Relaxed structures from a DFT study of N2 adsorbed on Al-terminated Al3Ta(110)

They can include metastable forms and reference structures, such as a clean host or a free molecule. Learned potentials proposed many of the starting structures, and made any amorphous part.

A slab (Al66N2Ta18), relaxed in rev-vdW-DF2 with the first 48 atoms held:
86
Lattice="10.8783 0 0 -2.7196 12.8247 0 0 0 25" pbc="T T F"
Al 1.36 2.138 6
Al 4.079 2.138 6
Al 6.799 2.138 6
Al 9.518 2.138 6
Al -1.36 6.412 6
Al 1.36 6.412 6
Al 4.079 6.412 6
Al 6.799 6.412 6
Al -1.36 10.687 6
Al 1.36 10.687 6
Al 4.079 10.687 6
Al 6.799 10.687 6
Al 0 0 7.36
Ta 2.72 0 7.36
Al 5.439 0 7.36
Ta 8.159 0 7.36
Ta 0 4.275 7.36
Al 2.72 4.275 7.36
Ta 5.439 4.275 7.36
Al 8.159 4.275 7.36
Al 0 8.55 7.36
Ta 2.72 8.55 7.36
Al 5.439 8.55 7.36
Ta 8.159 8.55 7.36
Al 1.36 2.138 8.72
Al 4.079 2.138 8.72
Al 6.799 2.138 8.72
Al 9.518 2.138 8.72
Al -1.36 6.412 8.72
Al 1.36 6.412 8.72
Al 4.079 6.412 8.72
Al 6.799 6.412 8.72
Al -1.36 10.687 8.72
Al 1.36 10.687 8.72
Al 4.079 10.687 8.72
Al 6.799 10.687 8.72
Ta 0 0 10.079
Al 2.72 0 10.079
Ta 5.439 0 10.079
Al 8.159 0 10.079
Al 0 4.275 10.079
Ta 2.72 4.275 10.079
Al 5.439 4.275 10.079
Ta 8.159 4.275 10.079
Ta 0 8.55 10.079
Al 2.72 8.55 10.079
Ta 5.439 8.55 10.079
Al 8.159 8.55 10.079
Al 1.359 2.138 11.412
Al 4.079 2.134 11.413
Al 6.798 2.138 11.413
Al 9.519 2.139 11.412
Al -1.359 6.412 11.413
Al 1.36 6.416 11.413
Al 4.08 6.412 11.412
Al 6.798 6.411 11.412
Al -1.358 10.689 11.408
Al 1.36 10.687 11.411
Al 4.077 10.685 11.409
Al 6.799 10.687 11.41
Ta 8.16 0.002 12.787
Ta -0.001 4.278 12.791
Ta 5.44 4.272 12.791
Ta 8.157 8.547 12.787
Ta 2.723 8.554 12.783
Ta -0.004 12.819 12.784
Al 10.876 0.006 12.998
Al 2.719 4.275 13.003
Al 8.158 4.275 13
Al 5.441 8.544 12.998
Al 0.003 8.558 13.024
Al 2.716 12.816 13.026
Al 1.364 2.132 14.048
Al 9.522 2.138 14.05
Al 4.075 6.418 14.048
Al 6.795 6.412 14.049
Al -1.373 10.7 14.03
Al 4.091 10.674 14.032
Al 6.798 10.687 14.048
Al 4.078 2.135 14.051
Al 6.798 2.137 14.051
Al -1.36 6.412 14.051
Al 1.361 6.415 14.051
Al 1.359 10.686 14.115
N 1.342 10.654 16.175
N 1.329 10.624 17.291

A slab (Al66N2Ta18), relaxed in rev-vdW-DF2 with the first 48 atoms held:
86
Lattice="10.8783 0 0 -2.7196 12.8247 0 0 0 25" pbc="T T F"
Al 1.36 2.138 6
Al 4.079 2.138 6
Al 6.799 2.138 6
Al 9.518 2.138 6
Al -1.36 6.412 6
Al 1.36 6.412 6
Al 4.079 6.412 6
Al 6.799 6.412 6
Al -1.36 10.687 6
Al 1.36 10.687 6
Al 4.079 10.687 6
Al 6.799 10.687 6
Al 0 0 7.36
Ta 2.72 0 7.36
Al 5.439 0 7.36
Ta 8.159 0 7.36
Ta 0 4.275 7.36
Al 2.72 4.275 7.36
Ta 5.439 4.275 7.36
Al 8.159 4.275 7.36
Al 0 8.55 7.36
Ta 2.72 8.55 7.36
Al 5.439 8.55 7.36
Ta 8.159 8.55 7.36
Al 1.36 2.138 8.72
Al 4.079 2.138 8.72
Al 6.799 2.138 8.72
Al 9.518 2.138 8.72
Al -1.36 6.412 8.72
Al 1.36 6.412 8.72
Al 4.079 6.412 8.72
Al 6.799 6.412 8.72
Al -1.36 10.687 8.72
Al 1.36 10.687 8.72
Al 4.079 10.687 8.72
Al 6.799 10.687 8.72
Ta 0 0 10.079
Al 2.72 0 10.079
Ta 5.439 0 10.079
Al 8.159 0 10.079
Al 0 4.275 10.079
Ta 2.72 4.275 10.079
Al 5.439 4.275 10.079
Ta 8.159 4.275 10.079
Ta 0 8.55 10.079
Al 2.72 8.55 10.079
Ta 5.439 8.55 10.079
Al 8.159 8.55 10.079
Al 1.36 2.137 11.412
Al 4.079 2.138 11.413
Al 6.799 2.138 11.411
Al 9.519 2.138 11.412
Al -1.36 6.412 11.411
Al 1.36 6.412 11.413
Al 4.079 6.412 11.412
Al 6.799 6.412 11.412
Al -1.36 10.687 11.412
Al 1.36 10.687 11.411
Al 4.079 10.687 11.412
Al 6.799 10.687 11.411
Ta 2.72 0 12.789
Ta 8.159 0 12.788
Ta 0.001 4.275 12.788
Ta 5.439 4.275 12.789
Ta 2.72 8.55 12.789
Ta 8.159 8.55 12.788
Al 0.001 -0.001 13.003
Al 5.44 0 13.004
Al 2.72 4.275 13.005
Al 8.159 4.275 13.005
Al 0 8.55 13.003
Al 5.439 8.55 13.003
Al 9.519 2.136 14.049
Al -1.36 6.413 14.05
Al 6.8 6.413 14.05
Al -1.359 10.687 14.05
Al 1.36 10.687 14.05
Al 4.08 10.687 14.05
Al 6.799 10.687 14.05
Al 1.36 2.138 14.051
Al 4.08 2.138 14.051
Al 6.801 2.136 14.05
Al 1.36 6.412 14.051
Al 4.08 6.412 14.051
N 8.197 3.716 17.19
N 8.234 4.817 17.196

A slab (Al66N2Ta18), relaxed in rev-vdW-DF2 with the first 48 atoms held:
86
Lattice="10.8783 0 0 -2.7196 12.8247 0 0 0 25" pbc="T T F"
Al 1.36 2.138 6
Al 4.079 2.138 6
Al 6.799 2.138 6
Al 9.518 2.138 6
Al -1.36 6.412 6
Al 1.36 6.412 6
Al 4.079 6.412 6
Al 6.799 6.412 6
Al -1.36 10.687 6
Al 1.36 10.687 6
Al 4.079 10.687 6
Al 6.799 10.687 6
Al 0 0 7.36
Ta 2.72 0 7.36
Al 5.439 0 7.36
Ta 8.159 0 7.36
Ta 0 4.275 7.36
Al 2.72 4.275 7.36
Ta 5.439 4.275 7.36
Al 8.159 4.275 7.36
Al 0 8.55 7.36
Ta 2.72 8.55 7.36
Al 5.439 8.55 7.36
Ta 8.159 8.55 7.36
Al 1.36 2.138 8.72
Al 4.079 2.138 8.72
Al 6.799 2.138 8.72
Al 9.518 2.138 8.72
Al -1.36 6.412 8.72
Al 1.36 6.412 8.72
Al 4.079 6.412 8.72
Al 6.799 6.412 8.72
Al -1.36 10.687 8.72
Al 1.36 10.687 8.72
Al 4.079 10.687 8.72
Al 6.799 10.687 8.72
Ta 0 0 10.079
Al 2.72 0 10.079
Ta 5.439 0 10.079
Al 8.159 0 10.079
Al 0 4.275 10.079
Ta 2.72 4.275 10.079
Al 5.439 4.275 10.079
Ta 8.159 4.275 10.079
Ta 0 8.55 10.079
Al 2.72 8.55 10.079
Ta 5.439 8.55 10.079
Al 8.159 8.55 10.079
Al 1.36 2.137 11.411
Al 4.079 2.137 11.413
Al 6.799 2.138 11.412
Al 9.518 2.137 11.412
Al -1.36 6.412 11.411
Al 1.36 6.412 11.412
Al 4.079 6.412 11.411
Al 6.799 6.412 11.412
Al -1.36 10.687 11.412
Al 1.36 10.687 11.412
Al 4.079 10.687 11.413
Al 6.799 10.688 11.411
Ta 2.72 0 12.788
Ta 8.159 0 12.788
Ta 0 4.275 12.788
Ta 5.439 4.275 12.789
Ta 2.72 8.549 12.789
Ta 8.159 8.55 12.788
Al 0 0 13.004
Al 5.439 0 13.005
Al 2.72 4.275 13.004
Al 8.159 4.275 13.003
Al 0 8.549 13.003
Al 5.439 8.55 13.004
Al 1.359 2.138 14.05
Al 9.519 2.139 14.049
Al -1.36 6.412 14.05
Al 1.359 6.412 14.05
Al 4.079 6.412 14.05
Al 6.799 6.412 14.05
Al -1.36 10.686 14.049
Al 6.8 10.686 14.05
Al 4.079 2.137 14.051
Al 6.799 2.137 14.051
Al 1.36 10.688 14.051
Al 4.08 10.688 14.051
N 0.049 0.546 17.179
N 8.136 12.27 17.176

A slab (Al66N2Ta18), relaxed in rev-vdW-DF2 with the first 48 atoms held:
86
Lattice="10.8783 0 0 -2.7196 12.8247 0 0 0 25" pbc="T T F"
Al 1.36 2.138 6
Al 4.079 2.138 6
Al 6.799 2.138 6
Al 9.518 2.138 6
Al -1.36 6.412 6
Al 1.36 6.412 6
Al 4.079 6.412 6
Al 6.799 6.412 6
Al -1.36 10.687 6
Al 1.36 10.687 6
Al 4.079 10.687 6
Al 6.799 10.687 6
Al 0 0 7.36
Ta 2.72 0 7.36
Al 5.439 0 7.36
Ta 8.159 0 7.36
Ta 0 4.275 7.36
Al 2.72 4.275 7.36
Ta 5.439 4.275 7.36
Al 8.159 4.275 7.36
Al 0 8.55 7.36
Ta 2.72 8.55 7.36
Al 5.439 8.55 7.36
Ta 8.159 8.55 7.36
Al 1.36 2.138 8.72
Al 4.079 2.138 8.72
Al 6.799 2.138 8.72
Al 9.518 2.138 8.72
Al -1.36 6.412 8.72
Al 1.36 6.412 8.72
Al 4.079 6.412 8.72
Al 6.799 6.412 8.72
Al -1.36 10.687 8.72
Al 1.36 10.687 8.72
Al 4.079 10.687 8.72
Al 6.799 10.687 8.72
Ta 0 0 10.079
Al 2.72 0 10.079
Ta 5.439 0 10.079
Al 8.159 0 10.079
Al 0 4.275 10.079
Ta 2.72 4.275 10.079
Al 5.439 4.275 10.079
Ta 8.159 4.275 10.079
Ta 0 8.55 10.079
Al 2.72 8.55 10.079
Ta 5.439 8.55 10.079
Al 8.159 8.55 10.079
Al 1.361 2.128 11.408
Al 4.076 2.141 11.442
Al 6.805 2.138 11.439
Al 9.519 2.127 11.41
Al -1.358 6.421 11.408
Al 1.362 6.423 11.41
Al 4.077 6.411 11.44
Al 6.805 6.41 11.441
Al -1.359 10.688 11.426
Al 1.361 10.697 11.424
Al 4.08 10.688 11.424
Al 6.798 10.676 11.424
Ta 0.004 4.275 12.734
Ta 5.442 4.275 12.702
Ta 2.724 0.019 12.818
Ta 8.16 0.005 12.82
Ta 2.724 8.545 12.819
Ta 8.16 8.53 12.818
Al 2.672 4.275 12.866
Al 8.213 4.274 12.865
Al 0.003 0.004 13.026
Al 0.004 8.546 13.026
Al 5.443 0.129 13.117
Al 5.442 8.421 13.116
Al 1.349 2.18 14.049
Al -1.34 6.369 14.049
Al 9.538 2.179 14.051
Al 1.349 6.372 14.051
Al -1.356 10.687 14.059
Al 1.375 10.703 14.06
Al 4.084 10.687 14.063
Al 6.793 10.671 14.061
Al 4.025 2.327 14.169
Al 6.863 2.328 14.168
Al 4.024 6.221 14.169
Al 6.863 6.224 14.167
N 5.444 3.545 14.811
N 5.445 5.005 14.811

A slab (Al66N2Ta18), relaxed in rev-vdW-DF2 with the first 48 atoms held:
86
Lattice="10.8783 0 0 -2.7196 12.8247 0 0 0 25" pbc="T T F"
Al 1.36 2.138 6
Al 4.079 2.138 6
Al 6.799 2.138 6
Al 9.518 2.138 6
Al -1.36 6.412 6
Al 1.36 6.412 6
Al 4.079 6.412 6
Al 6.799 6.412 6
Al -1.36 10.687 6
Al 1.36 10.687 6
Al 4.079 10.687 6
Al 6.799 10.687 6
Al 0 0 7.36
Ta 2.72 0 7.36
Al 5.439 0 7.36
Ta 8.159 0 7.36
Ta 0 4.275 7.36
Al 2.72 4.275 7.36
Ta 5.439 4.275 7.36
Al 8.159 4.275 7.36
Al 0 8.55 7.36
Ta 2.72 8.55 7.36
Al 5.439 8.55 7.36
Ta 8.159 8.55 7.36
Al 1.36 2.138 8.72
Al 4.079 2.138 8.72
Al 6.799 2.138 8.72
Al 9.518 2.138 8.72
Al -1.36 6.412 8.72
Al 1.36 6.412 8.72
Al 4.079 6.412 8.72
Al 6.799 6.412 8.72
Al -1.36 10.687 8.72
Al 1.36 10.687 8.72
Al 4.079 10.687 8.72
Al 6.799 10.687 8.72
Ta 0 0 10.079
Al 2.72 0 10.079
Ta 5.439 0 10.079
Al 8.159 0 10.079
Al 0 4.275 10.079
Ta 2.72 4.275 10.079
Al 5.439 4.275 10.079
Ta 8.159 4.275 10.079
Ta 0 8.55 10.079
Al 2.72 8.55 10.079
Ta 5.439 8.55 10.079
Al 8.159 8.55 10.079
Al 1.36 2.138 11.411
Al 4.079 2.138 11.412
Al 6.799 2.137 11.411
Al 9.518 2.137 11.412
Al -1.36 6.413 11.411
Al 1.36 6.413 11.412
Al 4.079 6.412 11.412
Al 6.799 6.412 11.413
Al -1.36 10.687 11.412
Al 1.36 10.687 11.411
Al 4.079 10.687 11.413
Al 6.799 10.687 11.412
Ta 2.72 0 12.788
Ta 8.158 0 12.789
Ta 0 4.275 12.788
Ta 5.439 4.275 12.789
Ta 2.72 8.55 12.788
Ta 8.158 8.55 12.788
Al 0 0 13.003
Al 5.439 0 13.003
Al 2.72 4.275 13.003
Al 8.159 4.275 13.003
Al 0 8.55 13.004
Al 5.439 8.55 13.005
Al 1.36 2.137 14.05
Al 4.079 2.137 14.05
Al 6.799 2.138 14.05
Al 9.519 2.138 14.05
Al -1.359 6.411 14.049
Al 1.359 6.411 14.05
Al -1.359 10.688 14.05
Al 1.359 10.688 14.049
Al 4.079 6.413 14.051
Al 6.799 6.413 14.051
Al 4.079 10.687 14.051
Al 6.799 10.687 14.051
N 0.006 8.002 17.179
N -0.035 9.104 17.175
